Relaxed structures from a DFT study of an adlayer of atomic Mo on Mo(321)

They can include metastable forms and reference structures, such as a clean host or a free molecule. Learned potentials proposed many of the starting structures, and made any amorphous part.

A slab (Mo67), relaxed in rev-vdW-DF2 with the first 30 atoms held:
67
Lattice="9.9571 0 0 -1.9914 11.1768 0 0 0 25" pbc="T T F"
Mo 0 0 6
Mo 7.966 1.863 6
Mo 5.974 3.726 6
Mo 3.983 5.588 6
Mo 1.991 7.451 6
Mo 0 9.314 6
Mo 2.987 0.532 6.841
Mo 0.996 2.395 6.841
Mo 8.961 4.258 6.841
Mo 6.97 6.121 6.841
Mo 4.978 7.983 6.841
Mo 2.987 9.846 6.841
Mo 5.974 1.065 7.683
Mo 3.983 2.927 7.683
Mo 1.991 4.79 7.683
Mo 0 6.653 7.683
Mo 7.966 8.516 7.683
Mo 5.974 10.379 7.683
Mo 8.961 1.597 8.525
Mo 6.97 3.46 8.525
Mo 4.978 5.322 8.525
Mo 2.987 7.185 8.525
Mo 0.996 9.048 8.525
Mo -0.996 10.911 8.525
Mo 3.983 0.266 9.366
Mo 1.991 2.129 9.366
Mo 0 3.992 9.366
Mo 7.966 5.854 9.366
Mo 5.974 7.717 9.366
Mo 3.983 9.58 9.366
Mo 6.99 0.793 10.22
Mo 4.999 2.652 10.221
Mo 3.01 4.511 10.215
Mo 1.018 6.375 10.207
Mo -0.992 8.241 10.172
Mo 6.978 10.104 10.226
Mo 0.041 1.308 11.066
Mo 8.004 3.169 11.074
Mo 6.015 5.029 11.074
Mo 4.021 6.896 11.073
Mo 2.03 8.758 11.057
Mo 0.029 10.622 11.058
Mo 3.027 1.829 11.917
Mo 1.038 3.695 11.914
Mo -0.954 5.57 11.903
Mo 6.996 7.437 11.892
Mo 5.017 9.294 11.905
Mo 3.032 11.148 11.913
Mo -0.005 7.995 12.701
Mo 7.98 0.552 12.787
Mo 5.996 2.383 12.777
Mo 4.008 4.244 12.769
Mo 2.045 6.09 12.795
Mo 7.968 9.849 12.758
Mo 0.971 1.082 13.494
Mo 8.927 2.943 13.491
Mo 6.963 4.814 13.507
Mo 4.986 6.654 13.493
Mo 2.943 8.495 13.545
Mo 0.965 10.385 13.546
Mo 3.956 1.559 14.232
Mo 1.962 3.433 14.237
Mo 7.962 7.186 14.242
Mo 5.941 9.023 14.217
Mo 3.952 10.88 14.232
Mo 0.038 5.364 14.255
Mo 0.87 7.8 14.921

A slab (Mo67), relaxed in rev-vdW-DF2 with the first 30 atoms held:
67
Lattice="9.9571 0 0 -1.9914 11.1768 0 0 0 25" pbc="T T F"
Mo 0 0 6
Mo 7.966 1.863 6
Mo 5.974 3.726 6
Mo 3.983 5.588 6
Mo 1.991 7.451 6
Mo 0 9.314 6
Mo 2.987 0.532 6.841
Mo 0.996 2.395 6.841
Mo 8.961 4.258 6.841
Mo 6.97 6.121 6.841
Mo 4.978 7.983 6.841
Mo 2.987 9.846 6.841
Mo 5.974 1.065 7.683
Mo 3.983 2.927 7.683
Mo 1.991 4.79 7.683
Mo 0 6.653 7.683
Mo 7.966 8.516 7.683
Mo 5.974 10.379 7.683
Mo 8.961 1.597 8.525
Mo 6.97 3.46 8.525
Mo 4.978 5.322 8.525
Mo 2.987 7.185 8.525
Mo 0.996 9.048 8.525
Mo -0.996 10.911 8.525
Mo 3.983 0.266 9.366
Mo 1.991 2.129 9.366
Mo 0 3.992 9.366
Mo 7.966 5.854 9.366
Mo 5.974 7.717 9.366
Mo 3.983 9.58 9.366
Mo 6.991 0.788 10.221
Mo 4.986 2.645 10.207
Mo 3.008 4.521 10.205
Mo 1.015 6.377 10.213
Mo -0.974 8.245 10.215
Mo 6.996 10.109 10.222
Mo 7.974 3.171 11.018
Mo 0.034 1.308 11.072
Mo 6 5.03 11.078
Mo 4.017 6.901 11.066
Mo 2.029 8.752 11.069
Mo 0.036 10.625 11.073
Mo 3.029 1.856 11.917
Mo 1.03 3.719 11.876
Mo -0.977 5.573 11.894
Mo 7.018 7.429 11.904
Mo 5.018 9.285 11.905
Mo 3.025 11.15 11.909
Mo 4.061 4.249 12.745
Mo 7.986 0.506 12.769
Mo 6.01 2.377 12.754
Mo 2.015 6.102 12.779
Mo 0.03 7.954 12.778
Mo 7.992 9.834 12.785
Mo 8.958 2.948 13.495
Mo 6.952 4.839 13.499
Mo 4.944 6.679 13.49
Mo 2.949 8.529 13.491
Mo 0.975 10.392 13.491
Mo 0.988 1.041 13.568
Mo 3.963 1.569 14.225
Mo 7.98 7.154 14.244
Mo 5.942 8.995 14.219
Mo 3.968 10.867 14.217
Mo 1.967 3.475 14.28
Mo -0.051 5.31 14.292
Mo 0.144 2.675 15.566

A slab (Mo70), relaxed in rev-vdW-DF2 with the first 30 atoms held:
70
Lattice="9.9571 0 0 -1.9914 11.1768 0 0 0 25" pbc="T T F"
Mo 0 0 6
Mo 7.966 1.863 6
Mo 5.974 3.726 6
Mo 3.983 5.588 6
Mo 1.991 7.451 6
Mo 0 9.314 6
Mo 2.987 0.532 6.841
Mo 0.996 2.395 6.841
Mo 8.961 4.258 6.841
Mo 6.97 6.121 6.841
Mo 4.978 7.983 6.841
Mo 2.987 9.846 6.841
Mo 5.974 1.065 7.683
Mo 3.983 2.927 7.683
Mo 1.991 4.79 7.683
Mo 0 6.653 7.683
Mo 7.966 8.516 7.683
Mo 5.974 10.379 7.683
Mo 8.961 1.597 8.525
Mo 6.97 3.46 8.525
Mo 4.978 5.322 8.525
Mo 2.987 7.185 8.525
Mo 0.996 9.048 8.525
Mo -0.996 10.911 8.525
Mo 3.983 0.266 9.366
Mo 1.991 2.129 9.366
Mo 0 3.992 9.366
Mo 7.966 5.854 9.366
Mo 5.974 7.717 9.366
Mo 3.983 9.58 9.366
Mo 6.972 0.795 10.184
Mo 4.978 2.671 10.186
Mo 2.989 4.528 10.205
Mo 1.003 6.385 10.222
Mo -0.978 8.242 10.21
Mo 6.975 10.109 10.178
Mo 0.037 1.321 11.066
Mo 8 3.174 11.056
Mo 6.004 5.034 11.051
Mo 4.012 6.894 11.059
Mo 2.028 8.758 11.074
Mo 0.031 10.626 11.063
Mo 3.033 1.851 11.897
Mo 1.043 3.717 11.907
Mo -0.952 5.559 11.928
Mo 7.001 7.429 11.918
Mo 4.995 9.289 11.905
Mo 3.016 11.164 11.891
Mo 7.996 0.501 12.729
Mo 6.004 2.374 12.712
Mo 7.986 9.829 12.719
Mo 4.002 4.267 12.766
Mo 2.014 6.131 12.777
Mo 0.044 7.969 12.789
Mo 4.986 6.651 13.546
Mo 2.993 8.5 13.504
Mo 0.976 10.365 13.546
Mo 1.005 1.097 13.6
Mo 8.952 2.948 13.607
Mo 6.957 4.785 13.595
Mo 3.958 1.626 14.302
Mo 1.949 3.447 14.271
Mo -0.047 5.306 14.263
Mo 7.94 7.225 14.29
Mo 5.948 9.061 14.306
Mo 3.949 10.947 14.296
Mo 8.941 0.211 15.04
Mo 6.922 2.116 15.041
Mo 5.022 3.907 15.038
Mo -1.069 9.622 15.006

A slab (Mo70), relaxed in rev-vdW-DF2 with the first 30 atoms held:
70
Lattice="9.9571 0 0 -1.9914 11.1768 0 0 0 25" pbc="T T F"
Mo 0 0 6
Mo 7.966 1.863 6
Mo 5.974 3.726 6
Mo 3.983 5.588 6
Mo 1.991 7.451 6
Mo 0 9.314 6
Mo 2.987 0.532 6.841
Mo 0.996 2.395 6.841
Mo 8.961 4.258 6.841
Mo 6.97 6.121 6.841
Mo 4.978 7.983 6.841
Mo 2.987 9.846 6.841
Mo 5.974 1.065 7.683
Mo 3.983 2.927 7.683
Mo 1.991 4.79 7.683
Mo 0 6.653 7.683
Mo 7.966 8.516 7.683
Mo 5.974 10.379 7.683
Mo 8.961 1.597 8.525
Mo 6.97 3.46 8.525
Mo 4.978 5.322 8.525
Mo 2.987 7.185 8.525
Mo 0.996 9.048 8.525
Mo -0.996 10.911 8.525
Mo 3.983 0.266 9.366
Mo 1.991 2.129 9.366
Mo 0 3.992 9.366
Mo 7.966 5.854 9.366
Mo 5.974 7.717 9.366
Mo 3.983 9.58 9.366
Mo 6.974 0.802 10.188
Mo 4.983 2.659 10.2
Mo 2.997 4.523 10.208
Mo 1 6.39 10.188
Mo -0.991 8.248 10.2
Mo 6.98 10.112 10.208
Mo 0.03 1.307 11.052
Mo 7.996 3.174 11.057
Mo 6.008 5.037 11.069
Mo 4.013 6.896 11.052
Mo 2.021 8.763 11.057
Mo 0.034 10.626 11.069
Mo 3.024 1.851 11.908
Mo 1.035 3.702 11.907
Mo -0.965 5.578 11.907
Mo 7.007 7.44 11.908
Mo 5.018 9.29 11.907
Mo 3.018 11.166 11.907
Mo 7.989 0.511 12.711
Mo 2.015 6.1 12.712
Mo 5.999 2.393 12.764
Mo 4.031 4.239 12.781
Mo 0.024 7.981 12.764
Mo 8.013 9.828 12.781
Mo 0.959 1.04 13.542
Mo 4.942 6.629 13.542
Mo 8.962 2.93 13.595
Mo 6.993 4.825 13.551
Mo 2.988 8.519 13.594
Mo 1.018 10.414 13.551
Mo 3.93 1.577 14.27
Mo 1.961 3.494 14.273
Mo -0.032 5.346 14.325
Mo 7.913 7.165 14.27
Mo 5.944 9.083 14.273
Mo 3.95 10.934 14.325
Mo 8.894 0.316 15.033
Mo 7.036 2 15.043
Mo 2.919 5.904 15.033
Mo 1.062 7.588 15.044

A slab (Mo72), relaxed in rev-vdW-DF2 with the first 30 atoms held:
72
Lattice="9.9571 0 0 -1.9914 11.1768 0 0 0 25" pbc="T T F"
Mo 0 0 6
Mo 7.966 1.863 6
Mo 5.974 3.726 6
Mo 3.983 5.588 6
Mo 1.991 7.451 6
Mo 0 9.314 6
Mo 2.987 0.532 6.841
Mo 0.996 2.395 6.841
Mo 8.961 4.258 6.841
Mo 6.97 6.121 6.841
Mo 4.978 7.983 6.841
Mo 2.987 9.846 6.841
Mo 5.974 1.065 7.683
Mo 3.983 2.927 7.683
Mo 1.991 4.79 7.683
Mo 0 6.653 7.683
Mo 7.966 8.516 7.683
Mo 5.974 10.379 7.683
Mo 8.961 1.597 8.525
Mo 6.97 3.46 8.525
Mo 4.978 5.322 8.525
Mo 2.987 7.185 8.525
Mo 0.996 9.048 8.525
Mo -0.996 10.911 8.525
Mo 3.983 0.266 9.366
Mo 1.991 2.129 9.366
Mo 0 3.992 9.366
Mo 7.966 5.854 9.366
Mo 5.974 7.717 9.366
Mo 3.983 9.58 9.366
Mo 6.969 0.804 10.189
Mo 4.977 2.667 10.189
Mo 2.986 4.53 10.189
Mo 0.994 6.392 10.189
Mo -0.997 8.255 10.189
Mo 6.969 10.118 10.189
Mo 0.03 1.311 11.063
Mo 7.996 3.174 11.063
Mo 6.005 5.037 11.063
Mo 4.013 6.9 11.063
Mo 2.022 8.763 11.063
Mo 0.03 10.625 11.063
Mo 3.022 1.843 11.907
Mo 1.03 3.705 11.907
Mo -0.961 5.568 11.907
Mo 7.004 7.431 11.907
Mo 5.013 9.294 11.907
Mo 3.022 11.156 11.906
Mo 7.995 0.513 12.74
Mo 6.004 2.376 12.74
Mo 4.013 4.239 12.74
Mo 2.021 6.101 12.74
Mo 0.03 7.964 12.74
Mo 7.995 9.827 12.74
Mo 1.008 1.062 13.605
Mo 8.974 2.925 13.605
Mo 6.982 4.788 13.605
Mo 4.991 6.651 13.605
Mo 2.999 8.514 13.605
Mo 1.008 10.376 13.605
Mo 3.949 1.623 14.314
Mo 1.957 3.486 14.314
Mo -0.034 5.349 14.314
Mo 7.931 7.211 14.314
Mo 5.94 9.074 14.314
Mo 3.949 10.937 14.314
Mo 8.929 0.251 15.055
Mo 6.937 2.114 15.055
Mo 4.947 3.977 15.055
Mo 2.954 5.84 15.055
Mo 0.963 7.702 15.055
Mo -1.028 9.565 15.055

A slab (Mo72), relaxed in rev-vdW-DF2 with the first 30 atoms held:
72
Lattice="9.9571 0 0 -1.9914 11.1768 0 0 0 25" pbc="T T F"
Mo 0 0 6
Mo 7.966 1.863 6
Mo 5.974 3.726 6
Mo 3.983 5.588 6
Mo 1.991 7.451 6
Mo 0 9.314 6
Mo 2.987 0.532 6.841
Mo 0.996 2.395 6.841
Mo 8.961 4.258 6.841
Mo 6.97 6.121 6.841
Mo 4.978 7.983 6.841
Mo 2.987 9.846 6.841
Mo 5.974 1.065 7.683
Mo 3.983 2.927 7.683
Mo 1.991 4.79 7.683
Mo 0 6.653 7.683
Mo 7.966 8.516 7.683
Mo 5.974 10.379 7.683
Mo 8.961 1.597 8.525
Mo 6.97 3.46 8.525
Mo 4.978 5.322 8.525
Mo 2.987 7.185 8.525
Mo 0.996 9.048 8.525
Mo -0.996 10.911 8.525
Mo 3.983 0.266 9.366
Mo 1.991 2.129 9.366
Mo 0 3.992 9.366
Mo 7.966 5.854 9.366
Mo 5.974 7.717 9.366
Mo 3.983 9.58 9.366
Mo 6.969 0.804 10.189
Mo 4.977 2.667 10.189
Mo 2.986 4.53 10.19
Mo 0.994 6.392 10.189
Mo -0.997 8.255 10.189
Mo 6.969 10.118 10.189
Mo 0.031 1.312 11.064
Mo 7.996 3.174 11.063
Mo 6.005 5.037 11.063
Mo 4.013 6.9 11.063
Mo 2.022 8.763 11.064
Mo 0.031 10.625 11.064
Mo 3.022 1.843 11.906
Mo 1.03 3.706 11.906
Mo -0.961 5.568 11.907
Mo 7.004 7.431 11.907
Mo 5.013 9.294 11.907
Mo 3.022 11.157 11.907
Mo 7.996 0.512 12.74
Mo 6.004 2.376 12.74
Mo 4.012 4.239 12.74
Mo 2.021 6.102 12.741
Mo 0.029 7.964 12.74
Mo 7.996 9.828 12.74
Mo 1.009 1.063 13.605
Mo 8.973 2.925 13.605
Mo 6.982 4.788 13.606
Mo 4.991 6.651 13.605
Mo 2.999 8.513 13.605
Mo 1.008 10.377 13.605
Mo 3.95 1.623 14.313
Mo 1.958 3.487 14.313
Mo -0.034 5.348 14.314
Mo 7.932 7.212 14.313
Mo 5.939 9.074 14.314
Mo 3.949 10.937 14.314
Mo 8.929 0.25 15.055
Mo 6.937 2.115 15.054
Mo 4.946 3.977 15.055
Mo 2.954 5.84 15.056
Mo 0.963 7.702 15.054
Mo -1.029 9.566 15.055

A slab (Mo72), relaxed in rev-vdW-DF2 with the first 30 atoms held:
72
Lattice="9.9571 0 0 -1.9914 11.1768 0 0 0 25" pbc="T T F"
Mo 0 0 6
Mo 7.966 1.863 6
Mo 5.974 3.726 6
Mo 3.983 5.588 6
Mo 1.991 7.451 6
Mo 0 9.314 6
Mo 2.987 0.532 6.841
Mo 0.996 2.395 6.841
Mo 8.961 4.258 6.841
Mo 6.97 6.121 6.841
Mo 4.978 7.983 6.841
Mo 2.987 9.846 6.841
Mo 5.974 1.065 7.683
Mo 3.983 2.927 7.683
Mo 1.991 4.79 7.683
Mo 0 6.653 7.683
Mo 7.966 8.516 7.683
Mo 5.974 10.379 7.683
Mo 8.961 1.597 8.525
Mo 6.97 3.46 8.525
Mo 4.978 5.322 8.525
Mo 2.987 7.185 8.525
Mo 0.996 9.048 8.525
Mo -0.996 10.911 8.525
Mo 3.983 0.266 9.366
Mo 1.991 2.129 9.366
Mo 0 3.992 9.366
Mo 7.966 5.854 9.366
Mo 5.974 7.717 9.366
Mo 3.983 9.58 9.366
Mo 6.968 0.805 10.197
Mo 4.985 2.663 10.219
Mo 2.989 4.518 10.181
Mo 0.983 6.381 10.187
Mo -0.995 8.258 10.181
Mo 6.967 10.122 10.197
Mo 3.992 6.907 11.015
Mo 0.03 1.308 11.057
Mo 7.995 3.172 11.059
Mo 6.006 5.035 11.057
Mo 2.014 8.768 11.074
Mo 0.034 10.631 11.06
Mo 3.025 1.847 11.929
Mo 1.017 3.699 11.914
Mo -0.97 5.578 11.901
Mo 7.004 7.429 11.884
Mo 5.012 9.307 11.891
Mo 3.034 11.159 11.912
Mo 4.016 4.26 12.739
Mo 2.011 6.092 12.72
Mo 0.033 7.967 12.735
Mo 8.005 9.812 12.729
Mo 7.986 0.533 12.774
Mo 6.026 2.365 12.789
Mo 4.967 6.691 13.532
Mo 0.991 1.051 13.608
Mo 8.977 2.924 13.555
Mo 6.997 4.735 13.588
Mo 2.984 8.557 13.599
Mo 0.978 10.415 13.616
Mo 3.958 1.624 14.296
Mo -0.006 5.309 14.314
Mo 3.934 10.9 14.295
Mo 1.962 3.482 14.354
Mo 7.91 7.164 14.377
Mo 5.962 9.081 14.366
Mo 0.942 7.7 15.047
Mo 8.988 0.189 15.054
Mo 4.957 4.112 15.069
Mo 2.938 5.842 15.054
Mo -1.041 9.545 15.056
Mo 5.867 6.488 15.74

A slab (Mo74), relaxed in rev-vdW-DF2 with the first 30 atoms held:
74
Lattice="9.9571 0 0 -1.9914 11.1768 0 0 0 25" pbc="T T F"
Mo 0 0 6
Mo 7.966 1.863 6
Mo 5.974 3.726 6
Mo 3.983 5.588 6
Mo 1.991 7.451 6
Mo 0 9.314 6
Mo 2.987 0.532 6.841
Mo 0.996 2.395 6.841
Mo 8.961 4.258 6.841
Mo 6.97 6.121 6.841
Mo 4.978 7.983 6.841
Mo 2.987 9.846 6.841
Mo 5.974 1.065 7.683
Mo 3.983 2.927 7.683
Mo 1.991 4.79 7.683
Mo 0 6.653 7.683
Mo 7.966 8.516 7.683
Mo 5.974 10.379 7.683
Mo 8.961 1.597 8.525
Mo 6.97 3.46 8.525
Mo 4.978 5.322 8.525
Mo 2.987 7.185 8.525
Mo 0.996 9.048 8.525
Mo -0.996 10.911 8.525
Mo 3.983 0.266 9.366
Mo 1.991 2.129 9.366
Mo 0 3.992 9.366
Mo 7.966 5.854 9.366
Mo 5.974 7.717 9.366
Mo 3.983 9.58 9.366
Mo 6.965 0.802 10.186
Mo 4.976 2.674 10.192
Mo 2.987 4.532 10.197
Mo 0.995 6.394 10.191
Mo -1 8.254 10.193
Mo 6.957 10.112 10.185
Mo 0.017 1.317 11.047
Mo 0.015 10.63 11.026
Mo 7.99 3.183 11.071
Mo 6.007 5.043 11.068
Mo 4.014 6.903 11.065
Mo 2.021 8.761 11.053
Mo 3.019 1.846 11.899
Mo 1.032 3.703 11.902
Mo -0.958 5.567 11.902
Mo 7.002 7.435 11.911
Mo 5.01 9.301 11.917
Mo 3.015 11.168 11.892
Mo 8.004 0.521 12.728
Mo 6.022 2.369 12.746
Mo 0.023 7.971 12.735
Mo 7.985 9.837 12.724
Mo 4.02 4.233 12.758
Mo 2.019 6.095 12.757
Mo 1.016 10.356 13.526
Mo 1.011 1.067 13.593
Mo 8.977 2.95 13.607
Mo 6.978 4.815 13.613
Mo 4.989 6.655 13.606
Mo 3.029 8.494 13.613
Mo -0.028 5.315 14.323
Mo 7.953 7.194 14.331
Mo 5.966 9.065 14.347
Mo 3.969 1.616 14.429
Mo 1.971 3.495 14.365
Mo 3.943 10.918 14.372
Mo 8.903 0.254 15.066
Mo 6.932 2.113 15.064
Mo 4.927 3.977 15.075
Mo 2.94 5.856 15.082
Mo 0.971 7.774 15.098
Mo -1.02 9.611 15.138
Mo 2.058 0.634 15.883
Mo 1.925 10.149 15.871

A slab (Mo74), relaxed in rev-vdW-DF2 with the first 30 atoms held:
74
Lattice="9.9571 0 0 -1.9914 11.1768 0 0 0 25" pbc="T T F"
Mo 0 0 6
Mo 7.966 1.863 6
Mo 5.974 3.726 6
Mo 3.983 5.588 6
Mo 1.991 7.451 6
Mo 0 9.314 6
Mo 2.987 0.532 6.841
Mo 0.996 2.395 6.841
Mo 8.961 4.258 6.841
Mo 6.97 6.121 6.841
Mo 4.978 7.983 6.841
Mo 2.987 9.846 6.841
Mo 5.974 1.065 7.683
Mo 3.983 2.927 7.683
Mo 1.991 4.79 7.683
Mo 0 6.653 7.683
Mo 7.966 8.516 7.683
Mo 5.974 10.379 7.683
Mo 8.961 1.597 8.525
Mo 6.97 3.46 8.525
Mo 4.978 5.322 8.525
Mo 2.987 7.185 8.525
Mo 0.996 9.048 8.525
Mo -0.996 10.911 8.525
Mo 3.983 0.266 9.366
Mo 1.991 2.129 9.366
Mo 0 3.992 9.366
Mo 7.966 5.854 9.366
Mo 5.974 7.717 9.366
Mo 3.983 9.58 9.366
Mo 6.957 0.798 10.185
Mo 4.973 2.665 10.186
Mo 2.985 4.537 10.192
Mo 0.995 6.396 10.196
Mo -0.997 8.257 10.191
Mo 6.965 10.117 10.193
Mo 0.014 1.316 11.026
Mo 7.982 3.18 11.047
Mo 5.999 5.046 11.072
Mo 4.016 6.906 11.068
Mo 2.022 8.766 11.065
Mo 0.03 10.624 11.053
Mo 3.014 1.854 11.893
Mo 1.027 3.708 11.899
Mo -0.96 5.566 11.902
Mo 7.008 7.43 11.902
Mo 5.01 9.298 11.912
Mo 3.018 11.164 11.918
Mo 7.985 0.524 12.725
Mo 6.012 2.384 12.729
Mo 4.031 4.232 12.745
Mo 7.988 9.834 12.735
Mo 2.028 6.095 12.758
Mo 0.027 7.959 12.756
Mo 1.016 1.042 13.526
Mo 8.977 2.93 13.592
Mo 6.984 4.813 13.607
Mo 4.985 6.678 13.612
Mo 2.997 8.519 13.606
Mo 1.038 10.356 13.612
Mo 7.938 7.178 14.322
Mo 5.962 9.058 14.331
Mo 3.974 10.929 14.348
Mo 3.944 1.604 14.372
Mo 1.977 3.48 14.429
Mo -0.022 5.359 14.365
Mo 8.936 0.298 15.139
Mo 6.912 2.116 15.066
Mo 4.938 3.977 15.064
Mo 2.936 5.841 15.075
Mo 0.947 7.719 15.082
Mo -1.021 9.637 15.097
Mo 1.924 0.836 15.871
Mo 0.067 2.495 15.882

A slab (Mo74), relaxed in rev-vdW-DF2 with the first 30 atoms held:
74
Lattice="9.9571 0 0 -1.9914 11.1768 0 0 0 25" pbc="T T F"
Mo 0 0 6
Mo 7.966 1.863 6
Mo 5.974 3.726 6
Mo 3.983 5.588 6
Mo 1.991 7.451 6
Mo 0 9.314 6
Mo 2.987 0.532 6.841
Mo 0.996 2.395 6.841
Mo 8.961 4.258 6.841
Mo 6.97 6.121 6.841
Mo 4.978 7.983 6.841
Mo 2.987 9.846 6.841
Mo 5.974 1.065 7.683
Mo 3.983 2.927 7.683
Mo 1.991 4.79 7.683
Mo 0 6.653 7.683
Mo 7.966 8.516 7.683
Mo 5.974 10.379 7.683
Mo 8.961 1.597 8.525
Mo 6.97 3.46 8.525
Mo 4.978 5.322 8.525
Mo 2.987 7.185 8.525
Mo 0.996 9.048 8.525
Mo -0.996 10.911 8.525
Mo 3.983 0.266 9.366
Mo 1.991 2.129 9.366
Mo 0 3.992 9.366
Mo 7.966 5.854 9.366
Mo 5.974 7.717 9.366
Mo 3.983 9.58 9.366
Mo 6.968 0.809 10.192
Mo 4.972 2.664 10.194
Mo 2.976 4.53 10.191
Mo 0.994 6.398 10.192
Mo -1.002 8.253 10.194
Mo 6.959 10.118 10.191
Mo 5.986 5.041 11.021
Mo 0.011 10.63 11.021
Mo 0.018 1.315 11.071
Mo 7.994 3.179 11.058
Mo 4.001 6.903 11.071
Mo 2.02 8.768 11.058
Mo 3.016 1.847 11.902
Mo 1.034 3.713 11.908
Mo -0.962 5.576 11.905
Mo 6.999 7.435 11.902
Mo 5.017 9.302 11.908
Mo 3.021 11.164 11.905
Mo 6.02 2.378 12.747
Mo 4.009 4.236 12.739
Mo 0.045 7.966 12.747
Mo 7.992 9.824 12.738
Mo 8.002 0.509 12.755
Mo 2.028 6.098 12.755
Mo 6.958 4.814 13.548
Mo 0.984 10.403 13.548
Mo 0.994 1.08 13.593
Mo 8.99 2.933 13.639
Mo 4.976 6.668 13.593
Mo 3.016 8.521 13.639
Mo 1.998 3.458 14.345
Mo 5.981 9.046 14.345
Mo 3.966 1.611 14.409
Mo -0.041 5.301 14.39
Mo 7.948 7.2 14.409
Mo 3.942 10.89 14.39
Mo 8.911 0.245 15.064
Mo 6.969 2.177 15.113
Mo 4.963 3.966 15.091
Mo 2.936 5.834 15.064
Mo 0.994 7.766 15.113
Mo -1.011 9.554 15.091
Mo 7.868 4.616 15.771
Mo 1.894 10.205 15.771

A slab (Mo76), relaxed in rev-vdW-DF2 with the first 30 atoms held:
76
Lattice="9.9571 0 0 -1.9914 11.1768 0 0 0 25" pbc="T T F"
Mo 0 0 6
Mo 7.966 1.863 6
Mo 5.974 3.726 6
Mo 3.983 5.588 6
Mo 1.991 7.451 6
Mo 0 9.314 6
Mo 2.987 0.532 6.841
Mo 0.996 2.395 6.841
Mo 8.961 4.258 6.841
Mo 6.97 6.121 6.841
Mo 4.978 7.983 6.841
Mo 2.987 9.846 6.841
Mo 5.974 1.065 7.683
Mo 3.983 2.927 7.683
Mo 1.991 4.79 7.683
Mo 0 6.653 7.683
Mo 7.966 8.516 7.683
Mo 5.974 10.379 7.683
Mo 8.961 1.597 8.525
Mo 6.97 3.46 8.525
Mo 4.978 5.322 8.525
Mo 2.987 7.185 8.525
Mo 0.996 9.048 8.525
Mo -0.996 10.911 8.525
Mo 3.983 0.266 9.366
Mo 1.991 2.129 9.366
Mo 0 3.992 9.366
Mo 7.966 5.854 9.366
Mo 5.974 7.717 9.366
Mo 3.983 9.58 9.366
Mo 6.959 0.797 10.192
Mo 4.969 2.663 10.19
Mo 2.976 4.528 10.187
Mo 0.991 6.393 10.194
Mo -0.997 8.263 10.196
Mo 6.969 10.118 10.198
Mo 0.014 1.317 11.028
Mo 7.978 3.177 11.03
Mo 5.985 5.051 11.031
Mo 3.997 6.911 11.05
Mo 2.012 8.772 11.073
Mo 0.031 10.627 11.064
Mo 3.015 1.851 11.905
Mo 1.03 3.719 11.908
Mo -0.96 5.573 11.896
Mo 7.001 7.43 11.896
Mo 5.011 9.29 11.901
Mo 3.022 11.159 11.915
Mo 7.979 0.508 12.741
Mo 5.998 2.383 12.728
Mo 4.026 4.244 12.735
Mo 2.039 6.106 12.745
Mo 0.043 7.949 12.767
Mo 7.994 9.826 12.757
Mo 6.999 4.77 13.543
Mo 1.015 1.052 13.555
Mo 8.989 2.9 13.563
Mo 4.993 6.665 13.604
Mo 3.005 8.533 13.608
Mo 1.038 10.375 13.623
Mo 3.999 10.892 14.347
Mo 3.965 1.584 14.391
Mo 1.994 3.488 14.44
Mo -0.02 5.341 14.449
Mo 7.948 7.176 14.433
Mo 5.977 9.043 14.39
Mo 8.931 0.281 15.143
Mo 6.928 2.175 15.128
Mo 4.941 4.023 15.143
Mo 2.932 5.843 15.104
Mo 0.941 7.702 15.097
Mo -1.027 9.626 15.124
Mo 1.917 0.84 15.862
Mo -0.009 2.586 15.888
Mo 7.917 4.505 15.888
Mo 6.026 6.279 15.885

A slab (Mo76), relaxed in rev-vdW-DF2 with the first 30 atoms held:
76
Lattice="9.9571 0 0 -1.9914 11.1768 0 0 0 25" pbc="T T F"
Mo 0 0 6
Mo 7.966 1.863 6
Mo 5.974 3.726 6
Mo 3.983 5.588 6
Mo 1.991 7.451 6
Mo 0 9.314 6
Mo 2.987 0.532 6.841
Mo 0.996 2.395 6.841
Mo 8.961 4.258 6.841
Mo 6.97 6.121 6.841
Mo 4.978 7.983 6.841
Mo 2.987 9.846 6.841
Mo 5.974 1.065 7.683
Mo 3.983 2.927 7.683
Mo 1.991 4.79 7.683
Mo 0 6.653 7.683
Mo 7.966 8.516 7.683
Mo 5.974 10.379 7.683
Mo 8.961 1.597 8.525
Mo 6.97 3.46 8.525
Mo 4.978 5.322 8.525
Mo 2.987 7.185 8.525
Mo 0.996 9.048 8.525
Mo -0.996 10.911 8.525
Mo 3.983 0.266 9.366
Mo 1.991 2.129 9.366
Mo 0 3.992 9.366
Mo 7.966 5.854 9.366
Mo 5.974 7.717 9.366
Mo 3.983 9.58 9.366
Mo 6.966 0.803 10.189
Mo 4.974 2.673 10.193
Mo 2.975 4.527 10.194
Mo 0.992 6.391 10.19
Mo -1.001 8.262 10.193
Mo 6.958 10.115 10.194
Mo 5.989 5.047 11.035
Mo 0.015 10.635 11.035
Mo 0.017 1.318 11.05
Mo 7.987 3.182 11.059
Mo 4 6.906 11.051
Mo 2.013 8.77 11.059
Mo 3.015 1.847 11.902
Mo 1.029 3.708 11.911
Mo -0.966 5.574 11.889
Mo 6.998 7.436 11.902
Mo 5.012 9.297 11.911
Mo 3.017 11.162 11.889
Mo 7.999 0.517 12.747
Mo 6.009 2.371 12.743
Mo 4.011 4.244 12.745
Mo 2.025 6.105 12.746
Mo 0.035 7.96 12.742
Mo 7.994 9.833 12.745
Mo 6.99 4.774 13.544
Mo 1.016 10.362 13.544
Mo 1.013 1.067 13.602
Mo 9.007 2.917 13.608
Mo 4.995 6.655 13.602
Mo 3.033 8.505 13.609
Mo 3.981 1.594 14.436
Mo 2.007 3.489 14.397
Mo -0.04 5.298 14.379
Mo 7.964 7.183 14.436
Mo 5.99 9.077 14.397
Mo 3.942 10.886 14.38
Mo 8.893 0.254 15.098
Mo 6.927 2.17 15.105
Mo 2.919 5.841 15.098
Mo 0.954 7.759 15.105
Mo 4.939 4.013 15.167
Mo -1.034 9.602 15.166
Mo 2.072 0.643 15.895
Mo 7.893 4.569 15.886
Mo 6.058 6.232 15.895
Mo 1.92 10.155 15.886
